Relaxed point defects in Ba2SrTeO6 (R-3)

Each is one defect in a periodic cell, named by the atoms that it adds and removes. Nearby atoms may have rearranged, and its site needn't be the most stable one. Unless it was free, the lattice is the bulk crystal's, which may come from another functional.

O in place of one Ba atom (Ba11O37Sr6Te6, charge -2), loosely relaxed in r2SCAN:
60
Lattice="0 3.5295 9.8298 0 10.5884 0 -9.1698 5.2942 0" pbc="T T T"
Sr -6.126 10.617 -0.001
Sr -9.023 15.84 0.406
Ba -6.069 7.144 1.124
O -7.362 14.261 1.073
O -1.4 4.252 1.201
Ba -0.145 7.025 1.237
Ba -2.844 12.299 1.229
O -3.012 7.207 1.336
O -8.923 7.477 1.295
O -4.541 9.422 1.283
O -1.868 9.657 1.346
O -5.446 12.382 1.444
O -4.835 4.495 1.47
O -7.867 9.926 1.466
Te -6.042 13.903 2.389
Te -0.051 3.679 2.473
Te -3.165 8.775 2.456
O -7.466 5.807 2.917
O -1.453 2.79 3.424
O -7.318 12.894 3.392
O -0.409 5.296 3.472
O -4.556 7.872 3.485
O -1.878 8.025 3.641
O -3.384 10.323 3.573
O -6.478 15.453 3.584
Ba -3.083 5.316 3.706
Ba -6.122 10.531 3.706
O -7.908 8.535 3.782
O -4.725 13.603 3.762
Sr -6.4 6.985 4.791
Sr -0.003 7.235 4.867
Sr -2.953 12.286 4.876
Ba -3.119 8.803 6.071
Ba -0.031 3.558 6.244
O -4.489 5.885 6.16
O -7.618 11.167 6.226
O -4.896 11.528 6.233
Ba -6.112 14.077 6.155
O -2.781 14.31 6.247
O -1.762 6.279 6.339
O -5.937 8.979 6.279
O -1.547 11.179 6.44
O -8.911 14.315 6.448
O -7.934 16.941 6.474
Te -6.162 10.581 7.348
Te -3.064 5.275 7.354
Te -0.034 10.619 7.479
O -4.377 14.865 8.346
O -6.392 12.171 8.428
O -3.355 6.819 8.467
Ba -6.154 7.036 8.506
O -7.421 9.626 8.488
O -4.711 10.009 8.476
O -1.655 4.666 8.567
Ba -0.037 7.068 8.63
O -1.259 9.623 8.592
O -0.29 12.195 8.606
Ba -3.005 12.378 8.641
O -7.746 15.36 8.624
Sr -3.131 8.79 9.803

O in place of one Ba atom (Ba11O37Sr6Te6, charge -1, atomic moments summing to 0.8 μB), loosely relaxed in r2SCAN:
60
Lattice="0 3.5295 9.8298 0 10.5884 0 -9.1698 5.2942 0" pbc="T T T"
Sr -3.154 5.246 0.012
Sr -6.116 10.638 0.01
Sr -9.083 15.848 0.23
Ba -6.136 7.197 1.132
O -7.368 14.364 1.078
O -1.383 4.274 1.234
Ba -0.159 7.022 1.199
O -4.513 9.398 1.237
Ba -2.778 12.219 1.227
O -2.955 7.203 1.334
O -8.94 7.433 1.272
O -5.368 12.508 1.33
O -1.83 9.648 1.359
O -7.852 9.878 1.429
O -4.927 4.699 1.648
Te -3.148 8.768 2.445
Te -6.049 13.912 2.357
Te -0.021 3.639 2.457
O -7.723 5.693 3.165
O -7.322 12.859 3.293
O -4.547 7.85 3.445
O -1.406 2.773 3.45
O -0.301 5.224 3.537
O -3.414 10.327 3.544
Ba -3.005 5.326 3.743
O -1.867 8.043 3.657
O -7.807 8.424 3.679
Ba -6.127 10.5 3.728
O -6.828 15.439 3.693
O -4.817 13.689 3.803
Sr -6.284 7.036 4.895
Sr -2.978 12.298 4.858
Sr -9.158 12.52 4.862
Ba -3.044 8.845 6.096
Ba -0.044 3.547 6.157
O -4.478 5.901 6.171
O -7.551 11.207 6.192
Ba -6.105 14.057 6.245
O -2.783 14.321 6.223
O -1.749 6.278 6.344
O -5.902 9.008 6.264
O -4.838 11.533 6.3
O -1.488 11.223 6.359
O -8.903 14.31 6.419
O -7.878 16.91 6.483
Te -3.054 5.272 7.353
Te -6.151 10.587 7.362
Te -0.034 10.613 7.444
O -4.372 14.862 8.343
O -7.446 9.632 8.437
O -3.34 6.796 8.503
Ba -6.137 7.048 8.502
O -1.335 9.63 8.506
O -4.751 9.979 8.533
O -6.392 12.165 8.467
O -1.653 4.636 8.552
Ba -0.043 7.085 8.609
O -0.303 12.169 8.581
Ba -3.025 12.338 8.618
O -7.792 15.329 8.643

O in place of one Ba atom (Ba11O37Sr6Te6, charge +1, atomic moments summing to 0.9 μB), loosely relaxed in r2SCAN:
60
Lattice="0 3.5295 9.8298 0 10.5884 0 -9.1698 5.2942 0" pbc="T T T"
Sr -0.024 10.563 0.141
Ba -6.072 6.935 1.213
O -8.998 7.415 1.21
O -8.272 10.037 1.163
Ba -3.109 12.232 1.204
O -7.379 14.729 1.233
O -4.697 4.38 1.337
O -3.041 7.199 1.324
O -4.569 9.461 1.309
O -1.871 9.598 1.317
O -5.841 12.51 1.326
Ba -0.003 7.296 1.503
O -1.724 3.906 1.799
Te -9.107 8.901 2.391
Te -6.019 14.074 2.423
Te -3.172 8.766 2.453
O -7.522 8.377 3.261
O -6.069 5.034 3.537
O -4.515 7.878 3.513
O -7.319 13.147 3.504
O -1.847 7.997 3.607
O -3.349 10.321 3.565
O -4.621 13.372 3.562
O -0.177 5.022 3.679
Ba -3.13 5.359 3.717
Ba -6.102 10.62 3.727
O -0.943 2.263 3.838
O -0.068 11.887 4.554
Sr -6.359 6.992 4.852
Sr -0.004 7.254 4.934
Sr -3.093 12.266 4.936
O -0.889 11.256 5.528
Ba -6.042 14.121 6.024
Ba -3.261 8.686 6.054
Ba -0.021 3.754 6.238
O -4.396 6.054 6.189
O -6.078 9.005 6.228
O -7.49 11.333 6.242
O -2.948 14.306 6.226
O -1.664 6.139 6.332
O -4.758 11.395 6.337
O -8.795 14.205 6.636
O -7.509 16.545 6.647
Te -3.066 5.286 7.36
Te -6.139 10.551 7.386
Te -9.075 15.896 7.46
O -1.676 10.048 7.901
O -0.357 12.344 8.111
O -7.537 9.732 8.44
O -4.463 15.018 8.387
O -1.725 4.544 8.533
O -3.155 6.841 8.495
O -4.799 9.761 8.527
O -6.226 12.109 8.52
Ba -9.115 12.189 8.546
Ba -6.013 7.102 8.64
Ba -3.173 12.383 8.68
O -8.175 15.419 9.013
Sr -2.92 8.808 9.799
Sr -6.232 14.131 9.805

O in place of one Sr atom (Ba12O37Sr5Te6, charge +2), loosely relaxed in r2SCAN:
60
Lattice="0 3.5295 9.8298 0 10.5884 0 -9.1698 5.2942 0" pbc="T T T"
Sr -6.134 10.623 0.037
O -8.119 14.772 0.867
Ba -2.806 12.211 1.079
Ba -6.227 7.075 1.159
O -5.044 4.554 1.256
Ba -0.128 6.895 1.287
O -7.947 9.749 1.313
O -1.852 9.663 1.332
O -5.811 12.628 1.333
O -1.497 4.17 1.441
O -2.962 7.201 1.385
O -9.061 7.254 1.357
O -4.568 9.425 1.411
Te -9.169 8.809 2.483
Te -3.112 8.763 2.487
Te -5.967 14.083 2.519
Ba -0.103 10.559 3.332
O -7.47 13.229 3.296
O -6.508 5.103 3.37
O -7.668 8.2 3.513
O -1.201 2.576 3.641
O -0.128 5.095 3.598
O -1.645 8.12 3.565
O -3.178 10.364 3.567
O -4.353 7.885 3.655
Ba -6.116 10.474 3.711
O -4.625 13.623 3.704
Ba -2.941 5.338 3.758
Sr -6.206 6.987 4.913
Sr -2.964 12.32 4.935
Sr -9.126 12.393 4.922
Ba -3.122 8.768 6.126
O -8.815 14.479 6.081
O -1.783 6.245 6.248
O -5.946 9.018 6.23
O -7.498 11.283 6.242
O -4.811 11.509 6.184
Ba -5.967 14.05 6.226
O -2.933 14.341 6.214
Ba -0.033 3.639 6.251
O -4.514 5.959 6.262
O -1.42 11.391 6.566
O -7.964 17.124 6.582
Te -6.055 10.606 7.332
Te -9.103 15.807 7.332
Te -3.064 5.296 7.355
O -1.657 4.605 8.446
O -4.596 9.947 8.398
O -6.169 12.204 8.433
O -4.369 14.949 8.445
O -3.22 6.849 8.487
O -1.134 9.635 8.51
O -7.331 9.779 8.494
Ba -6.007 7.13 8.561
O -7.71 15.447 8.561
Ba -9.138 12.009 8.732
Ba -3.108 12.441 8.69
O -0.35 12.537 9.049
O -8.767 18.763 9.607
Sr -3.051 8.809 9.822

O in place of one Sr atom (Ba12O37Sr5Te6, charge -2), loosely relaxed in r2SCAN:
60
Lattice="0 3.5295 9.8298 0 10.5884 0 -9.1698 5.2942 0" pbc="T T T"
Sr -6.168 10.551 0.013
O -0.245 1.287 0.889
Ba -5.926 6.843 1.05
Ba -0.051 7.266 1.068
Ba -2.932 12.211 1.087
O -1.353 3.952 1.238
O -7.44 14.631 1.24
O -4.569 9.294 1.305
O -1.856 9.581 1.255
O -4.732 4.383 1.368
O -2.945 7.098 1.432
O -5.781 12.452 1.422
O -8.422 7.443 1.508
O -7.96 10.074 1.581
Te -3.1 8.755 2.435
Te -6.067 14.062 2.435
Te -0.017 3.702 2.591
Ba -9.16 15.812 3.179
O -1.19 2.447 3.435
O -6.307 5.122 3.447
O -3.276 10.404 3.438
O -7.388 13.157 3.523
O -0.59 5.157 3.623
O -4.34 7.888 3.622
O -1.639 8.228 3.576
Ba -3.209 5.308 3.725
Ba -6.048 10.643 3.694
O -4.703 13.524 3.678
O -7.788 8.564 3.813
Sr -6.23 7.075 4.865
Sr -0.017 7.07 4.928
Sr -2.976 12.328 4.861
Ba -3.046 8.814 6.121
Ba -6.142 14.085 6.137
O -4.575 5.84 6.157
O -7.537 11.14 6.214
O -4.839 11.541 6.201
O -8.897 14.347 6.196
O -2.859 14.319 6.17
O -1.87 6.298 6.282
O -5.807 8.983 6.281
O -1.529 11.128 6.32
O -7.958 16.907 6.277
Ba -0.007 3.494 6.431
Te -3.141 5.268 7.315
Te -6.055 10.576 7.335
Te -9.166 15.845 7.348
O -1.734 4.621 8.425
O -3.428 6.805 8.441
O -6.302 12.152 8.428
O -4.408 14.838 8.365
O -7.656 15.302 8.437
O -1.169 9.503 8.47
O -7.294 9.647 8.458
O -4.564 10.024 8.462
O -0.231 12.084 8.484
Ba -6.277 7.088 8.624
Ba -2.923 12.449 8.613
Ba -9.126 11.919 8.761
Sr -2.963 8.722 9.788

O in place of one Sr atom (Ba12O37Sr5Te6, charge +1, atomic moments summing to 0.9 μB), loosely relaxed in r2SCAN:
60
Lattice="0 3.5295 9.8298 0 10.5884 0 -9.1698 5.2942 0" pbc="T T T"
Sr -6.139 10.632 0.043
O -8.121 14.655 0.843
Ba -6.221 7.079 1.142
Ba -2.81 12.208 1.085
O -5.047 4.557 1.248
Ba -0.166 6.91 1.287
O -7.979 9.782 1.305
O -2.982 7.209 1.379
O -9.056 7.274 1.355
O -4.608 9.426 1.441
O -1.893 9.698 1.351
O -5.744 12.603 1.384
O -1.516 4.171 1.465
Te -0.002 3.525 2.493
Te -3.117 8.782 2.489
Te -5.966 14.09 2.52
Ba -0.107 10.553 3.304
O -7.47 13.231 3.279
O -6.541 5.115 3.351
O -7.65 8.222 3.5
O -0.136 5.095 3.618
O -1.641 8.123 3.565
O -3.221 10.351 3.624
O -1.187 2.56 3.653
O -4.343 7.864 3.658
Ba -6.101 10.484 3.731
O -4.638 13.677 3.739
Ba -2.943 5.362 3.77
Sr -6.203 6.996 4.906
Sr -2.97 12.332 4.945
Sr -9.124 12.399 4.924
Ba -3.125 8.797 6.113
O -8.798 14.498 6.053
O -5.925 9.034 6.222
O -4.834 11.538 6.174
O -2.916 14.355 6.22
Ba -0.014 3.644 6.28
O -4.522 5.952 6.267
O -1.796 6.27 6.251
O -7.516 11.284 6.259
Ba -5.964 14.046 6.255
O -7.977 17.136 6.542
O -1.438 11.353 6.557
Te -6.052 10.619 7.341
Te -9.096 15.817 7.322
Te -3.06 5.305 7.366
O -1.641 4.632 8.448
O -4.564 9.98 8.39
O -6.163 12.224 8.44
O -3.239 6.859 8.491
Ba -6.023 7.158 8.542
O -1.094 9.582 8.492
O -7.286 9.754 8.495
O -4.351 14.948 8.464
O -7.669 15.433 8.506
Ba -9.129 12.015 8.738
Ba -3.092 12.455 8.72
O -0.363 12.366 8.983
O -8.769 18.636 9.544
Sr -3.042 8.814 9.818

O in place of one Sr atom (Ba12O37Sr5Te6, charge -1, atomic moments summing to 0.9 μB), loosely relaxed in r2SCAN:
60
Lattice="0 3.5295 9.8298 0 10.5884 0 -9.1698 5.2942 0" pbc="T T T"
Sr -6.141 10.571 0.006
O -0.265 1.113 0.816
O -1.359 3.861 1.141
Ba -5.918 6.901 1.081
Ba -0.027 7.344 1.084
Ba -3.01 12.196 1.107
O -8.523 7.262 1.346
O -4.511 9.349 1.286
O -1.797 9.626 1.329
O -7.461 14.697 1.292
O -4.753 4.429 1.401
O -2.892 7.143 1.423
O -7.963 9.875 1.435
O -5.839 12.492 1.406
Te -0.057 3.646 2.517
Te -3.08 8.781 2.454
Te -6.087 14.089 2.46
O -1.228 2.383 3.331
O -6.32 5.108 3.531
O -0.554 5.134 3.521
O -3.299 10.397 3.497
O -7.404 13.154 3.534
Ba -9.151 15.75 3.548
O -4.366 7.882 3.57
O -1.658 8.224 3.635
Ba -3.218 5.326 3.739
O -7.806 8.384 3.65
Ba -6.055 10.616 3.7
O -4.706 13.514 3.668
Sr -0.019 7.014 4.903
Sr -6.197 7.088 4.9
Sr -2.987 12.359 4.883
Ba -3.065 8.828 6.13
Ba -6.11 14.097 6.135
O -4.526 5.844 6.155
O -7.543 11.143 6.214
O -1.474 11.109 6.238
O -4.843 11.556 6.214
O -8.885 14.308 6.197
O -2.781 14.341 6.214
O -1.833 6.338 6.323
O -5.822 9.011 6.276
O -7.945 16.869 6.26
Ba -9.158 8.808 6.562
Te -3.108 5.297 7.342
Te -9.162 15.835 7.336
Te -6.063 10.595 7.352
O -3.447 6.834 8.449
O -1.203 9.498 8.422
O -6.324 12.182 8.421
O -4.367 14.848 8.38
O -7.685 15.276 8.449
O -1.682 4.709 8.483
O -7.287 9.654 8.475
O -4.571 10.058 8.48
O -0.243 12.074 8.467
Ba -9.132 12.217 8.563
Ba -2.935 12.453 8.649
Ba -6.266 7.11 8.673
Sr -2.984 8.749 9.805

O in place of one Sr atom (Ba12O37Sr5Te6, charge -3, atomic moments summing to 0.9 μB), loosely relaxed in r2SCAN:
60
Lattice="0 3.5295 9.8298 0 10.5884 0 -9.1698 5.2942 0" pbc="T T T"
Sr -6.143 10.563 0.002
O -0.239 1.162 0.822
Ba -5.881 6.859 1.052
Ba -0.048 7.22 1.107
Ba -2.899 12.246 1.131
O -1.448 3.977 1.166
O -7.449 14.602 1.237
O -4.556 9.292 1.295
O -1.868 9.608 1.286
O -4.75 4.422 1.379
O -2.897 7.114 1.415
O -8.326 7.242 1.4
O -5.73 12.482 1.391
O -7.877 10.212 1.584
Te -3.099 8.751 2.441
Te -6.07 14.062 2.43
Te -0.003 3.703 2.599
Ba 0 10.546 3.168
O -1.268 2.383 3.475
O -6.343 5.101 3.47
O -3.32 10.363 3.49
O -7.381 13.133 3.514
O -0.626 5.185 3.649
O -4.348 7.844 3.586
O -1.654 8.224 3.603
Ba -3.196 5.289 3.7
Ba -6.071 10.634 3.68
O -4.706 13.538 3.678
O -7.759 8.604 3.971
Sr -6.21 7.067 4.874
Sr -0.017 7.076 4.938
Sr -3.015 12.319 4.881
O -4.564 5.831 6.132
Ba -3.033 8.819 6.124
Ba -6.146 14.092 6.128
O -2.83 14.342 6.15
O -8.891 14.388 6.148
O -7.533 11.133 6.202
O -4.86 11.577 6.216
O -1.866 6.329 6.312
O -5.749 8.997 6.282
O -1.526 11.158 6.329
O -7.957 16.934 6.297
Ba -0.016 3.512 6.373
Te -3.148 5.277 7.311
Te -6.055 10.582 7.338
Te -9.168 15.849 7.347
O -4.414 14.816 8.323
O -1.763 4.631 8.437
O -3.487 6.801 8.438
O -1.172 9.48 8.434
O -7.28 9.617 8.435
O -6.339 12.15 8.434
O -7.654 15.294 8.42
O -4.558 10.071 8.463
O -0.232 12.062 8.514
Ba -6.298 7.104 8.637
Ba -2.894 12.466 8.64
Ba -9.135 11.885 8.828
Sr -2.993 8.742 9.755

O in place of one Te atom (Ba12O37Sr6Te5, charge +2), loosely relaxed in r2SCAN:
60
Lattice="0 3.5295 9.8298 0 10.5884 0 -9.1698 5.2942 0" pbc="T T T"
Sr -3.025 5.284 0.02
Sr -6.141 10.59 0.023
Ba -6.101 7.068 1.242
Ba -3.071 12.336 1.229
O -1.452 4.063 1.303
O -8.953 7.176 1.334
O -2.862 7.279 1.326
O -7.936 9.739 1.307
O -5.941 12.596 1.282
O -7.599 14.738 1.348
O -4.864 4.527 1.397
O -4.482 9.511 1.385
O -1.75 9.758 1.356
Ba -9.167 12.27 1.366
Te -0.006 3.499 2.424
Te -3.041 8.821 2.471
Te -6.128 14.107 2.459
O -1.237 2.543 3.54
O -0.248 5.126 3.486
O -7.722 8.243 3.544
Ba -0.018 10.586 3.518
O -7.407 13.132 3.528
O -6.355 5.05 3.628
O -4.328 7.869 3.569
O -1.584 8.176 3.563
O -3.164 10.364 3.63
O -4.683 13.433 3.562
Ba -3.137 5.296 3.696
Ba -6.035 10.59 3.719
Sr -9.167 12.36 4.933
Sr -6.236 7.071 4.963
Sr -2.955 12.357 4.967
Ba -0.057 3.806 5.974
Ba -3.135 8.714 6.114
Ba -6.014 14.039 6.097
O -3.108 14.436 6.121
O -5.884 9.112 6.166
O -4.536 6.132 6.339
O -1.793 6.221 6.279
O -7.452 11.357 6.269
O -4.73 11.56 6.344
O -9.035 14.201 6.509
O -1.209 12.016 6.723
O -8.007 17.33 6.674
Te -3.112 5.308 7.359
Te -6.061 10.595 7.367
O -9.164 17.552 7.505
O -9.122 15.121 7.619
O -1.695 4.512 8.404
O -1.133 9.457 8.415
O -7.391 9.673 8.42
O -7.974 14.922 8.448
O -4.426 14.966 8.427
O -4.656 9.844 8.458
O -3.188 6.813 8.556
O -6.169 12.11 8.559
Ba -5.98 7.144 8.651
Ba -9.141 12.164 8.678
Ba -3.223 12.411 8.666
Sr -0.003 14.042 9.711

O in place of one Te atom (Ba12O37Sr6Te5, charge -2, atomic moments summing to 1.7 μB), loosely relaxed in r2SCAN:
60
Lattice="0 3.5295 9.8298 0 10.5884 0 -9.1698 5.2942 0" pbc="T T T"
Sr -0.031 0.025 0.014
Sr -3.172 5.211 0.05
Sr -6.041 10.517 0.096
Ba -9.161 12.255 0.868
O -2.044 9.816 1.118
O -5.04 4.489 1.218
Ba -6.173 7.008 1.167
Ba -3.042 12.345 1.193
O -8.938 7.216 1.347
O -2.969 7.237 1.318
O -8.002 9.786 1.324
O -1.528 4.047 1.419
O -7.672 14.55 1.366
O -5.848 12.483 1.456
O -4.67 9.311 1.662
Te -9.163 8.761 2.456
Te -2.994 8.795 2.459
Te -6.128 14.104 2.458
O -1.342 8.256 3.238
O -6.347 5.141 3.474
O -7.618 8.234 3.5
O -4.524 13.648 3.451
O -1.169 2.456 3.614
O -0.227 4.975 3.613
O -3.084 10.371 3.605
Ba -2.994 5.265 3.746
Ba -6.099 10.612 3.737
O -7.211 13.145 3.708
O -3.953 7.79 3.788
Ba -9.114 15.842 3.948
Sr -0.008 6.997 4.792
Sr -5.948 7.104 4.842
Sr -3.134 12.425 4.908
Ba -9.092 8.787 6.113
O -0.08 8.869 6.086
O -7.702 16.951 6.112
O -1.904 6.31 6.195
O -5.903 9.09 6.161
O -4.578 5.737 6.291
Ba -2.823 8.891 6.252
O -7.625 11.193 6.323
O -4.927 11.621 6.264
Ba -6.537 14.328 6.336
O -2.718 14.329 6.273
O -1.501 11.549 6.442
Te -3.045 5.283 7.372
Te -6.123 10.569 7.364
O -0.441 11.259 7.354
O -0.388 12.323 8.32
O -4.628 9.988 8.422
Ba -9.153 12.618 8.439
O -1.52 4.848 8.466
O -3.369 6.837 8.461
Ba -6.238 6.877 8.529
O -7.319 9.511 8.465
O -1.474 9.536 8.588
O -6.333 12.072 8.56
Ba -3.157 12.3 8.617
O -4.185 14.834 8.554
O -7.518 15.213 8.662

O in place of one Te atom (Ba12O37Sr6Te5, charge -4), loosely relaxed in r2SCAN:
60
Lattice="0 3.5295 9.8298 0 10.5884 0 -9.1698 5.2942 0" pbc="T T T"
Sr -6.065 10.525 0.005
Sr -3.266 5.241 0.09
Sr -9.156 5.378 0.16
Ba -0.093 7.06 0.835
Ba -6.18 7.134 1.131
O -5.272 4.646 1.22
O -8.94 7.476 1.181
Ba -3.104 12.316 1.156
O -1.954 9.886 1.269
O -6.116 12.618 1.257
O -2.776 7.278 1.375
O -4.625 9.335 1.42
O -8.039 9.981 1.35
O -1.606 4.133 1.492
O -7.868 14.737 1.792
Te -0.017 3.576 2.45
Te -3.034 8.857 2.451
Te -6.204 14.137 2.477
O -4.499 13.578 3.204
O -7.601 8.274 3.381
O -1.138 2.448 3.531
O -3.405 10.429 3.499
O -4.16 7.805 3.563
O -1.535 8.387 3.584
O -6.176 5.014 3.743
O -0.272 5.012 3.68
Ba -3.05 5.338 3.733
Ba -6.121 10.562 3.734
O -7.103 13.039 3.79
Ba -9.081 16.024 4.261
Sr -9.155 12.292 4.846
Sr -3.135 12.415 4.811
Sr -5.97 7.168 4.853
O -7.748 6.756 6.098
O -1.691 11.246 6.069
O -7.602 11.012 6.198
O -4.972 11.713 6.245
Ba -6.046 14.144 6.171
O -2.898 14.399 6.151
Ba -0.058 3.366 6.311
O -4.548 5.904 6.33
O -1.86 6.331 6.274
Ba -2.824 9 6.32
O -5.66 9.117 6.251
O -8.83 13.985 6.398
O -8.412 15.206 7.116
Te -3.068 5.288 7.382
Te -6.117 10.618 7.365
O -7.658 14.853 8.309
O -1.585 4.647 8.429
Ba -6.516 6.953 8.371
Ba -2.519 12.04 8.391
O -7.292 9.542 8.469
O -4.64 10.185 8.516
O -6.527 12.13 8.484
O -4.282 14.847 8.475
O -3.26 6.76 8.597
Ba -0.203 7.22 8.637
O -1.531 9.448 8.669
O -9.135 17.596 8.788

O in place of one Te atom (Ba12O37Sr6Te5, charge +3, atomic moments summing to 0.9 μB), loosely relaxed in r2SCAN:
60
Lattice="0 3.5295 9.8298 0 10.5884 0 -9.1698 5.2942 0" pbc="T T T"
Sr -3.019 5.289 0.027
Sr -6.154 10.591 0.018
Ba -6.112 7.063 1.231
Ba -3.07 12.334 1.232
O -1.454 4.093 1.341
O -8.98 7.196 1.341
O -2.876 7.295 1.3
O -7.931 9.736 1.321
O -1.768 9.76 1.338
O -5.923 12.601 1.273
O -7.582 14.736 1.323
O -4.855 4.526 1.406
Ba -0.004 6.969 1.394
O -4.496 9.509 1.388
Te -0.001 3.506 2.443
Te -3.045 8.823 2.464
Te -6.13 14.107 2.457
O -0.208 5.13 3.522
O -1.583 8.176 3.543
Ba -0.011 10.585 3.47
O -7.407 13.126 3.514
O -1.227 2.564 3.583
O -6.368 5.038 3.638
O -4.316 7.859 3.563
O -7.723 8.226 3.562
O -3.16 10.352 3.636
O -4.694 13.439 3.572
Ba -3.104 5.295 3.675
Ba -6.053 10.589 3.685
Sr -6.162 7.067 4.91
Sr -9.167 12.408 4.926
Sr -3.008 12.363 4.919
Ba -0.037 3.927 5.936
Ba -3.174 8.684 6.095
Ba -5.99 13.997 6.097
O -3.044 14.399 6.144
O -5.957 9.088 6.164
O -4.518 6.084 6.326
O -1.777 6.209 6.279
O -7.445 11.379 6.26
O -4.713 11.495 6.345
O -9.052 14.265 6.465
O -8.048 17.342 6.708
O -1.162 12.058 6.8
Te -3.094 5.291 7.365
Te -6.079 10.579 7.368
O -9.146 17.482 7.504
O -9.145 15.125 7.608
O -1.676 4.504 8.408
O -1.16 9.474 8.382
O -7.434 9.666 8.393
O -7.994 14.928 8.428
O -4.414 14.961 8.435
O -4.694 9.797 8.463
O -3.161 6.798 8.562
O -6.169 12.09 8.563
Ba -5.906 7.166 8.702
Ba -9.149 12.163 8.689
Ba -3.291 12.431 8.713
Sr -0.001 14.081 9.755

O in place of one Te atom (Ba12O37Sr6Te5, charge +1, atomic moments summing to 0.9 μB), loosely relaxed in r2SCAN:
60
Lattice="0 3.5295 9.8298 0 10.5884 0 -9.1698 5.2942 0" pbc="T T T"
Sr -6.134 10.574 0.008
Sr -3.126 5.227 0.097
Ba -6.145 7.081 1.234
O -8.05 9.777 1.222
Ba -3.077 12.294 1.22
O -5.926 12.621 1.225
Ba -0.089 6.968 1.267
O -8.984 7.19 1.324
O -1.8 9.71 1.318
O -1.562 4.01 1.428
O -4.978 4.581 1.427
O -2.992 7.259 1.384
O -7.673 14.709 1.396
O -4.528 9.534 1.471
Te -0.014 3.492 2.429
Te -3.064 8.816 2.508
Te -6.163 14.083 2.463
O -7.628 8.282 3.437
O -0.249 5.098 3.506
O -1.574 8.152 3.529
O -7.364 13.042 3.527
O -4.656 13.418 3.507
O -1.125 2.487 3.625
O -3.107 10.376 3.648
Ba -0.025 10.541 3.588
Ba -3.159 5.323 3.689
O -4.319 7.906 3.663
Ba -6.028 10.586 3.736
O -6.397 15.585 3.685
Sr -9.157 12.341 4.905
Sr -6.242 7.073 4.965
Sr -2.946 12.385 4.969
Ba -0.072 3.852 6.014
O -3.044 14.504 6.049
O -5.875 9.131 6.133
Ba -5.986 14.012 6.084
Ba -3.111 8.774 6.195
O -1.827 6.32 6.314
O -7.44 11.366 6.288
O -8.884 14.243 6.301
O -4.574 6.114 6.39
O -4.701 11.545 6.377
O -8.031 17.438 6.599
O -1.218 12.027 6.719
Te -3.109 5.305 7.365
Te -6.067 10.576 7.379
O -8.823 15.144 7.402
O -9.161 17.552 7.48
O -7.642 14.906 8.145
O -1.643 4.547 8.358
O -7.376 9.604 8.402
O -4.665 9.784 8.44
O -4.35 14.857 8.416
O -3.233 6.761 8.616
Ba -6.036 7.098 8.634
Ba -0.071 7.142 8.624
O -6.149 12.043 8.619
Ba -3.162 12.257 8.703
O -1.312 9.588 8.799
Sr -0.012 3.512 9.725

O in place of one Te atom (Ba12O37Sr6Te5, charge -1, atomic moments summing to 2.6 μB), loosely relaxed in r2SCAN:
60
Lattice="0 3.5295 9.8298 0 10.5884 0 -9.1698 5.2942 0" pbc="T T T"
Sr -0.02 0.039 0.012
Sr -3.149 5.227 0.055
Sr -6.078 10.515 0.071
Ba -0.034 6.994 0.965
Ba -6.139 7.006 1.176
O -1.953 9.82 1.189
Ba -3.07 12.342 1.188
O -4.997 4.505 1.271
O -8.005 9.807 1.328
O -7.66 14.58 1.33
O -1.527 4.022 1.404
O -8.9 7.221 1.381
O -2.825 7.242 1.351
O -5.89 12.502 1.381
O -4.601 9.316 1.496
Te -6.148 14.099 2.436
Te -0.001 3.491 2.464
Te -2.996 8.82 2.463
O -1.422 8.331 3.435
O -6.38 5.114 3.493
O -7.643 8.288 3.542
O -4.591 13.589 3.471
O -1.166 2.479 3.629
O -0.278 5.034 3.575
O -3.207 10.408 3.564
Ba -3.042 5.276 3.733
O -4.067 7.806 3.681
Ba -6.075 10.608 3.737
O -7.273 13.133 3.651
Ba -9.112 15.887 3.927
Sr -0.004 6.99 4.836
Sr -5.977 7.111 4.835
Sr -3.121 12.42 4.906
Ba -9.12 8.786 6.106
O -7.702 16.937 6.146
O -1.876 6.321 6.239
Ba -2.862 8.888 6.242
O -5.794 9.065 6.206
Ba -6.351 14.237 6.227
O -4.559 5.78 6.252
O -7.583 11.135 6.269
O -4.901 11.636 6.286
O -9.088 14.131 6.253
O -2.75 14.339 6.269
O -1.494 11.513 6.441
O -0.43 11.26 7.348
Te -3.064 5.294 7.367
Te -6.098 10.567 7.364
O -0.385 12.315 8.314
O -3.401 6.853 8.449
O -7.31 9.506 8.443
O -1.591 4.811 8.507
Ba -6.223 6.92 8.511
O -4.612 10.019 8.461
O -6.353 12.075 8.542
Ba -9.149 12.489 8.513
O -4.276 14.863 8.498
O -7.635 15.075 8.528
O -1.387 9.462 8.581
Ba -3.153 12.349 8.634
